Relaxed structures from a DFT study of Ga on Ge's site at the perfect screw dislocation in Ge (Fd-3m)

They can include metastable forms and reference structures, such as a clean host or a free molecule. Learned potentials proposed many of the starting structures, and made any amorphous part.

The defect in the dipole's cell (GaGe575, charge -1), relaxed in r2SCAN:
576
Lattice="21.2816 -19.7002 2.0054 20.7081 19.7002 -2.014 0 0 16.0607" pbc="T T T"
Ge 30.172 10.251 -1.003
Ge 27.837 9.482 -0.774
Ge 13.868 6.907 -0.659
Ge 13.87 9.366 -0.723
Ge 25.522 6.194 -0.561
Ge 16.188 10.209 -0.582
Ge 23.175 10.286 -0.565
Ge 25.487 13.591 -0.605
Ge 18.554 6.138 -0.487
Ge 20.869 6.983 -0.477
Ge 20.857 9.443 -0.521
Ge 16.183 12.67 -0.546
Ge 23.166 12.748 -0.512
Ge 18.5 13.509 -0.47
Ge 18.588 3.68 -0.342
Ge 18.476 15.968 -0.331
Ge 20.782 16.822 -0.31
Ge 20.716 19.277 -0.052
Ge 14.191 -0.474 0.049
Ge 16.449 0.379 -0.033
Ge 40.808 0.402 0.007
Ge 5.838 0.473 0.085
Ge 30.073 0.541 0.313
Ge 25.743 -3.664 0.397
Ge 14.115 -2.938 0.372
Ge 5.715 2.922 0.373
Ge 36.069 3.619 0.404
Ge 33.755 2.749 0.53
Ge 28.056 -2.83 0.558
Ge 8.048 3.674 0.628
Ge 11.826 -6.296 0.747
Ge 11.836 -3.876 0.667
Ge 8.047 6.153 0.731
Ge 30.465 -6.96 0.875
Ge 31.351 6.969 0.88
Ge 10.361 9.427 1.008
Ge 31.358 9.431 0.952
Ge 9.473 -6.988 1.084
Ge 10.361 6.959 1.089
Ge 32.783 -6.15 1.218
Ge 28.995 6.282 1.213
Ge 12.697 10.204 1.236
Ge 28.984 3.864 1.29
Ge 26.677 10.29 1.287
Ge 26.674 12.758 1.349
Ge 32.749 -3.681 1.352
Ge 7.064 -2.774 1.44
Ge 12.754 2.8 1.404
Ge 15.051 6.108 1.398
Ge 17.361 9.403 1.443
Ge 24.35 9.471 1.425
Ge 15.007 13.488 1.449
Ge 15.072 3.646 1.55
Ge 22.042 6.167 1.539
Ge 17.372 6.944 1.493
Ge 24.358 7.012 1.459
Ge 19.678 10.245 1.486
Ge 19.667 12.704 1.532
Ge 21.981 13.546 1.521
Ge 4.75 -3.641 1.565
Ge 35.093 -2.955 1.584
Ge 26.708 2.918 1.588
Ge 10.754 -0.566 1.673
Ge 19.762 2.856 1.702
Ge 22.069 3.707 1.678
Ge 21.949 16.004 1.666
Ge 34.972 -0.504 1.9
Ge 26.639 0.454 1.916
Ge 17.542 -0.454 2.036
Ge 24.38 -0.4 1.994
Ge 2.29 0.439 1.99
Ge 12.972 0.371 1.963
Ge 19.844 0.402 1.982
Ge 37.29 0.367 1.993
Ge 6.974 -0.339 2.116
Ge 20.038 -16.843 2.276
Ge 22.343 -15.987 2.297
Ge 22.237 -3.699 2.3
Ge 17.595 -2.912 2.276
Ge 24.543 -2.847 2.343
Ge 22.319 -13.529 2.433
Ge 19.956 -7.002 2.437
Ge 22.27 -6.157 2.446
Ge 15.288 -3.756 2.382
Ge 37.254 2.818 2.359
Ge 4.544 3.742 2.387
Ge 17.655 -12.768 2.477
Ge 24.633 -12.687 2.509
Ge 17.648 -10.306 2.528
Ge 24.632 -10.228 2.542
Ge 19.966 -9.462 2.483
Ge 15.301 -6.213 2.522
Ge 15.334 -13.612 2.57
Ge 26.957 -6.926 2.616
Ge 10.625 -2.892 2.614
Ge 12.985 -9.498 2.736
Ge 26.946 -9.381 2.683
Ge 12.988 -7.047 2.741
Ge 29.33 -3.629 2.653
Ge 32.545 3.639 2.669
Ge 29.278 -6.098 2.803
Ge 9.201 3.009 2.762
Ge 32.546 6.107 2.805
Ge 9.103 0.599 3.047
Ge 30.113 0.61 2.96
Ge 30.175 10.265 3.019
Ge 33.972 -7.042 3.236
Ge 8.299 -6.13 3.164
Ge 30.187 3.017 3.213
Ge 11.55 6.118 3.168
Ge 8.315 -3.655 3.284
Ge 11.553 3.646 3.314
Ge 27.845 7.019 3.288
Ge 13.863 9.401 3.298
Ge 27.844 9.479 3.274
Ga 31.612 -2.877 3.354
Ge 13.874 6.935 3.363
Ge 16.189 10.217 3.434
Ge 23.172 10.277 3.448
Ge 25.483 13.578 3.397
Ge 18.547 6.13 3.525
Ge 25.523 6.199 3.463
Ge 20.863 6.976 3.534
Ge 20.854 9.436 3.491
Ge 16.178 12.676 3.467
Ge 23.164 12.738 3.499
Ge 18.493 13.517 3.548
Ge 36.275 -3.752 3.594
Ge 3.544 -2.837 3.634
Ge 16.264 2.817 3.617
Ge 25.543 3.741 3.591
Ge 38.584 -2.915 3.699
Ge 23.238 2.891 3.708
Ge 18.577 3.67 3.669
Ge 18.469 15.977 3.688
Ge 20.775 16.826 3.711
Ge 38.531 -0.456 3.941
Ge 27.977 -0.347 3.864
Ge 3.379 -0.393 3.986
Ge 21.007 -0.422 4.021
Ge 16.31 0.371 3.988
Ge 23.291 0.436 3.99
Ge 33.94 0.372 4.033
Ge 40.832 0.4 3.993
Ge 20.693 19.28 3.991
Ge 13.991 -0.49 4.098
Ge 5.637 0.46 4.067
Ge 23.521 -16.808 4.277
Ge 18.859 -16.031 4.32
Ge 18.764 -3.732 4.301
Ge 21.07 -2.878 4.276
Ge 31.743 -0.595 4.321
Ge 18.79 -6.19 4.438
Ge 25.742 -3.637 4.422
Ge 14.112 -2.939 4.387
Ge 5.713 2.923 4.39
Ge 36.067 3.649 4.43
Ge 18.833 -13.57 4.463
Ge 25.809 -13.501 4.519
Ge 21.149 -12.722 4.451
Ge 21.142 -10.26 4.493
Ge 23.46 -9.417 4.534
Ge 16.476 -7.03 4.517
Ge 23.455 -6.954 4.481
Ge 28.063 -2.793 4.507
Ge 14.166 -12.788 4.627
Ge 16.48 -9.49 4.552
Ge 25.774 -6.106 4.574
Ge 11.78 -3.688 4.643
Ge 33.754 2.8 4.578
Ge 28.13 -12.682 4.693
Ge 14.165 -10.333 4.693
Ge 28.133 -10.224 4.705
Ge 11.781 -6.168 4.748
Ge 7.992 3.862 4.684
Ge 8.002 6.282 4.761
Ge 30.473 -6.966 4.876
Ge 31.358 6.949 4.884
Ge 30.46 -9.43 4.96
Ge 10.366 9.435 5.021
Ge 31.356 9.416 4.962
Ge 9.466 -6.969 5.111
Ge 10.357 6.974 5.097
Ge 32.83 -6.279 5.241
Ge 29.041 6.151 5.247
Ge 32.829 -3.861 5.271
Ge 12.698 10.208 5.287
Ge 26.659 10.315 5.301
Ge 7.074 -2.816 5.421
Ge 29.044 3.673 5.351
Ge 15.05 6.09 5.41
Ge 24.344 9.471 5.441
Ge 26.657 12.771 5.368
Ge 12.764 2.761 5.451
Ge 17.371 6.937 5.509
Ge 24.349 7.011 5.475
Ge 17.362 9.4 5.456
Ge 19.682 10.242 5.499
Ge 19.672 12.703 5.542
Ge 15.014 13.485 5.474
Ge 21.989 13.55 5.532
Ge 4.756 -3.662 5.565
Ge 35.101 -2.952 5.614
Ge 26.712 2.917 5.605
Ge 15.081 3.623 5.569
Ge 22.034 6.17 5.552
Ge 9.072 0.552 5.689
Ge 19.754 2.857 5.713
Ge 22.061 3.712 5.689
Ge 21.961 16.011 5.676
Ge 35.179 -0.484 5.931
Ge 26.837 0.466 5.89
Ge 17.536 -0.458 6
Ge 6.857 -0.387 5.98
Ge 24.516 -0.39 6.004
Ge 19.819 0.402 5.969
Ge 37.435 0.372 6.012
Ge 12.854 0.326 6.127
Ge 2.286 0.436 6.058
Ge 20.045 -16.845 6.286
Ge 22.351 -15.994 6.308
Ge 22.245 -3.688 6.322
Ge 17.587 -2.913 6.282
Ge 22.328 -13.534 6.446
Ge 15.282 -3.761 6.4
Ge 24.556 -2.838 6.371
Ge 37.276 2.818 6.362
Ge 4.541 3.742 6.4
Ge 17.66 -12.753 6.496
Ge 24.643 -12.689 6.524
Ge 17.653 -10.294 6.545
Ge 19.97 -9.452 6.501
Ge 19.962 -6.994 6.457
Ge 15.3 -6.219 6.529
Ge 22.277 -6.148 6.464
Ge 15.343 -13.593 6.598
Ge 24.636 -10.23 6.556
Ge 26.956 -6.944 6.621
Ge 9.202 2.876 6.629
Ge 12.979 -9.498 6.72
Ge 26.962 -9.411 6.689
Ge 12.979 -7.038 6.705
Ge 29.284 -3.65 6.656
Ge 32.51 3.635 6.712
Ge 29.28 -6.122 6.811
Ge 10.627 -3.021 6.777
Ge 32.524 6.11 6.832
Ge 31.718 -0.605 6.937
Ge 30.172 10.25 7.028
Ge 10.726 -0.612 7.061
Ge 8.278 -6.127 7.189
Ge 31.645 -3.023 7.211
Ge 11.53 6.111 7.176
Ge 33.976 -7.038 7.301
Ge 8.276 -3.657 7.332
Ge 11.512 3.637 7.297
Ge 27.835 7.03 7.254
Ge 13.874 9.356 7.308
Ge 27.837 9.48 7.259
Ge 30.198 2.871 7.38
Ge 13.87 6.9 7.373
Ge 16.19 10.206 7.449
Ge 25.488 13.59 7.425
Ge 18.555 6.137 7.543
Ge 25.523 6.193 7.471
Ge 20.858 9.442 7.509
Ge 23.176 10.286 7.465
Ge 16.187 12.667 7.483
Ge 23.167 12.748 7.518
Ge 36.284 -3.756 7.608
Ge 3.567 -2.841 7.639
Ge 16.283 2.824 7.643
Ge 25.538 3.735 7.609
Ge 20.869 6.982 7.553
Ge 18.502 13.508 7.562
Ge 38.586 -2.912 7.728
Ge 23.229 2.891 7.715
Ge 18.588 3.68 7.688
Ge 18.481 15.967 7.7
Ge 20.785 16.822 7.722
Ge 33.845 0.318 7.886
Ge 38.529 -0.458 8.008
Ge 3.52 -0.392 8.008
Ge 20.982 -0.422 8.009
Ge 27.855 -0.388 8.028
Ge 16.448 0.378 7.997
Ge 23.283 0.434 7.955
Ge 40.811 0.404 8.037
Ge 20.718 19.278 7.978
Ge 14.19 -0.475 8.079
Ge 5.838 0.473 8.115
Ge 23.515 -16.805 8.303
Ge 18.871 -16.023 8.33
Ge 18.754 -3.727 8.314
Ge 21.059 -2.877 8.289
Ge 30.074 0.545 8.326
Ge 25.756 -3.661 8.435
Ge 14.114 -2.939 8.402
Ge 5.715 2.922 8.403
Ge 36.072 3.622 8.432
Ge 18.842 -13.565 8.474
Ge 25.811 -13.499 8.544
Ge 21.155 -12.72 8.462
Ge 21.146 -10.261 8.506
Ge 23.462 -9.418 8.547
Ge 16.466 -7.031 8.534
Ge 23.455 -6.959 8.496
Ge 18.781 -6.187 8.453
Ge 14.149 -12.776 8.646
Ge 16.473 -9.49 8.569
Ge 25.775 -6.123 8.587
Ge 28.079 -2.819 8.571
Ge 33.759 2.753 8.558
Ge 14.146 -10.308 8.707
Ge 11.836 -3.876 8.697
Ge 8.048 3.673 8.658
Ge 28.124 -12.661 8.76
Ge 28.129 -10.206 8.752
Ge 11.826 -6.297 8.777
Ge 8.047 6.153 8.761
Ge 30.465 -6.963 8.893
Ge 31.35 6.968 8.911
Ge 30.466 -9.431 8.978
Ge 10.361 9.424 9.038
Ge 31.358 9.43 8.984
Ge 9.472 -6.988 9.115
Ge 10.362 6.956 9.119
Ge 28.997 6.275 9.248
Ge 32.781 -6.161 9.255
Ge 28.989 3.855 9.326
Ge 12.699 10.195 9.265
Ge 26.677 10.29 9.318
Ge 32.77 -3.679 9.352
Ge 12.754 2.799 9.434
Ge 15.053 6.103 9.429
Ge 26.674 12.758 9.379
Ge 7.065 -2.774 9.469
Ge 17.373 6.941 9.524
Ge 24.358 7.011 9.489
Ge 17.363 9.401 9.473
Ge 24.35 9.471 9.455
Ge 19.68 10.243 9.516
Ge 15.013 13.484 9.478
Ge 4.751 -3.641 9.594
Ge 35.107 -2.94 9.62
Ge 26.709 2.918 9.62
Ge 15.073 3.642 9.581
Ge 22.042 6.167 9.569
Ge 19.67 12.702 9.562
Ge 21.983 13.546 9.551
Ge 10.754 -0.568 9.703
Ge 19.762 2.857 9.733
Ge 22.068 3.707 9.708
Ge 21.954 16.004 9.696
Ge 34.983 -0.49 9.915
Ge 26.636 0.453 9.944
Ge 24.377 -0.399 10.024
Ge 2.291 0.439 10.02
Ge 12.971 0.37 9.994
Ge 19.843 0.402 10.012
Ge 37.301 0.371 10.021
Ge 17.541 -0.454 10.066
Ge 6.974 -0.339 10.146
Ge 20.039 -16.841 10.306
Ge 22.345 -15.984 10.328
Ge 22.237 -3.699 10.33
Ge 17.592 -2.912 10.307
Ge 15.285 -3.756 10.412
Ge 24.544 -2.846 10.373
Ge 37.255 2.821 10.388
Ge 4.544 3.742 10.417
Ge 22.322 -13.525 10.463
Ge 17.656 -12.766 10.507
Ge 24.637 -12.683 10.539
Ge 19.966 -9.461 10.513
Ge 19.956 -7.001 10.468
Ge 22.27 -6.157 10.477
Ge 15.336 -13.61 10.6
Ge 17.648 -10.305 10.558
Ge 24.636 -10.222 10.573
Ge 26.959 -6.918 10.646
Ge 15.3 -6.213 10.553
Ge 10.625 -2.893 10.644
Ge 26.953 -9.376 10.713
Ge 29.313 -3.648 10.716
Ge 32.547 3.636 10.695
Ge 12.984 -9.499 10.767
Ge 12.987 -7.048 10.772
Ge 29.298 -6.123 10.839
Ge 9.201 3.008 10.793
Ge 32.544 6.105 10.837
Ge 30.097 0.591 10.963
Ge 30.174 10.264 11.049
Ge 9.104 0.598 11.077
Ge 8.299 -6.13 11.194
Ge 30.195 3 11.249
Ge 11.55 6.116 11.199
Ge 33.98 -7.052 11.262
Ge 8.315 -3.655 11.314
Ge 11.553 3.645 11.344
Ge 27.845 7.017 11.32
Ge 13.865 9.396 11.327
Ge 27.844 9.478 11.305
Ge 31.626 -2.89 11.384
Ge 13.875 6.932 11.392
Ge 25.483 13.579 11.427
Ge 25.523 6.199 11.494
Ge 20.854 9.435 11.522
Ge 16.191 10.215 11.464
Ge 23.172 10.278 11.478
Ge 16.18 12.674 11.499
Ge 23.165 12.738 11.529
Ge 36.28 -3.757 11.625
Ge 16.265 2.816 11.649
Ge 25.542 3.74 11.623
Ge 18.547 6.13 11.556
Ge 20.863 6.976 11.565
Ge 18.496 13.516 11.577
Ge 38.589 -2.914 11.729
Ge 3.548 -2.837 11.663
Ge 23.237 2.891 11.739
Ge 18.577 3.67 11.7
Ge 18.475 15.976 11.716
Ge 20.78 16.826 11.739
Ge 27.968 -0.345 11.898
Ge 38.534 -0.456 11.972
Ge 3.38 -0.392 12.017
Ge 16.31 0.37 12.019
Ge 23.289 0.436 12.021
Ge 40.835 0.4 12.024
Ge 20.694 19.279 12.022
Ge 13.99 -0.49 12.129
Ge 21.006 -0.422 12.051
Ge 33.963 0.365 12.052
Ge 5.638 0.46 12.097
Ge 23.522 -16.807 12.307
Ge 18.762 -3.733 12.33
Ge 21.067 -2.878 12.304
Ge 31.747 -0.571 12.343
Ge 18.86 -16.03 12.35
Ge 25.744 -3.64 12.448
Ge 14.111 -2.939 12.418
Ge 5.713 2.923 12.421
Ge 18.833 -13.569 12.493
Ge 25.809 -13.501 12.55
Ge 21.149 -12.721 12.482
Ge 21.142 -10.26 12.523
Ge 16.475 -7.031 12.547
Ge 23.455 -6.954 12.511
Ge 18.789 -6.191 12.468
Ge 36.065 3.64 12.462
Ge 16.478 -9.491 12.582
Ge 23.461 -9.416 12.565
Ge 25.775 -6.108 12.608
Ge 28.063 -2.781 12.569
Ge 33.746 2.795 12.608
Ge 14.164 -12.791 12.657
Ge 28.13 -12.684 12.724
Ge 14.163 -10.335 12.723
Ge 28.131 -10.226 12.738
Ge 11.779 -3.689 12.674
Ge 7.992 3.862 12.714
Ge 11.78 -6.168 12.779
Ge 8.002 6.282 12.792
Ge 30.467 -6.98 12.92
Ge 31.356 6.948 12.915
Ge 30.46 -9.442 12.993
Ge 31.355 9.415 12.993
Ge 9.466 -6.969 13.142
Ge 10.357 6.972 13.128
Ge 10.364 9.433 13.057
Ge 32.824 -6.296 13.257
Ge 32.825 -3.876 13.328
Ge 29.041 6.147 13.277
Ge 12.696 10.211 13.309
Ge 26.658 10.316 13.331
Ge 29.045 3.667 13.383
Ge 15.05 6.091 13.442
Ge 26.657 12.772 13.398
Ge 7.075 -2.816 13.452
Ge 12.764 2.761 13.482
Ge 17.371 6.937 13.539
Ge 24.348 7.012 13.505
Ge 17.362 9.4 13.487
Ge 24.343 9.472 13.472
Ge 19.682 10.242 13.53
Ge 15.014 13.486 13.502
Ge 4.757 -3.661 13.596
Ge 35.109 -2.946 13.636
Ge 26.711 2.916 13.637
Ge 15.082 3.624 13.6
Ge 22.034 6.171 13.583
Ge 19.672 12.704 13.573
Ge 21.989 13.55 13.563
Ge 9.073 0.552 13.719
Ge 19.754 2.857 13.743
Ge 22.06 3.712 13.72
Ge 21.962 16.011 13.707
Ge 26.837 0.467 13.931
Ge 17.536 -0.458 14.031
Ge 35.18 -0.482 13.967
Ge 6.857 -0.387 14.01
Ge 24.515 -0.391 14.034
Ge 19.819 0.401 14
Ge 37.439 0.37 14.044
Ge 2.287 0.436 14.088
Ge 12.855 0.326 14.158
Ge 20.046 -16.846 14.316
Ge 22.351 -15.995 14.338
Ge 22.243 -3.69 14.346
Ge 17.587 -2.913 14.312
Ge 15.282 -3.762 14.431
Ge 24.552 -2.839 14.398
Ge 37.275 2.815 14.395
Ge 4.54 3.741 14.43
Ge 22.327 -13.535 14.477
Ge 17.656 -12.758 14.526
Ge 19.968 -9.455 14.531
Ge 19.96 -6.996 14.486
Ge 22.275 -6.15 14.494
Ge 15.338 -13.599 14.629
Ge 24.642 -12.691 14.555
Ge 17.65 -10.298 14.575
Ge 24.635 -10.232 14.587
Ge 15.3 -6.22 14.559
Ge 26.96 -9.414 14.722
Ge 12.978 -7.038 14.735
Ge 26.953 -6.948 14.656
Ge 29.273 -3.656 14.708
Ge 9.202 2.876 14.66
Ge 32.506 3.632 14.746
Ge 12.978 -9.499 14.75
Ge 10.627 -3.02 14.808
Ge 29.276 -6.128 14.853
Ge 32.523 6.108 14.863
Ge 31.716 -0.629 14.987
Ge 10.726 -0.611 15.092
Ge 8.278 -6.126 15.22
Ge 11.529 6.112 15.207
Ge 33.974 -7.035 15.333
Ge 31.633 -3.044 15.26
Ge 11.513 3.638 15.328
Ge 27.833 7.032 15.281
Ge 8.277 -3.656 15.363
Ge 30.196 2.864 15.414
Ge 36.284 -3.756 15.641
Ge 25.536 3.736 15.64
Ge 3.567 -2.841 15.669
Ge 16.283 2.825 15.674
Ge 23.229 2.89 15.744
Ge 38.586 -2.913 15.751
Ge 33.845 0.31 15.923
Ge 38.526 -0.46 16.042
Ge 3.52 -0.392 16.039
Ge 20.982 -0.423 16.039
Ge 23.284 0.433 15.987
Ge 27.856 -0.397 16.065
Ge 23.515 -16.806 16.333
Ge 18.756 -3.727 16.343
Ge 21.062 -2.878 16.317
Ge 18.87 -16.025 16.361
Ge 18.839 -13.567 16.504
Ge 21.153 -12.722 16.492
Ge 21.143 -10.264 16.536
Ge 23.452 -6.962 16.526
Ge 18.781 -6.188 16.483
Ge 25.811 -13.501 16.575
Ge 16.473 -9.492 16.599
Ge 23.459 -9.421 16.578
Ge 16.466 -7.032 16.564
Ge 25.77 -6.126 16.621
Ge 14.147 -12.779 16.677
Ge 14.145 -10.31 16.737
Ge 28.123 -12.662 16.791
Ge 28.128 -10.208 16.785
Ge 30.463 -9.427 17.01
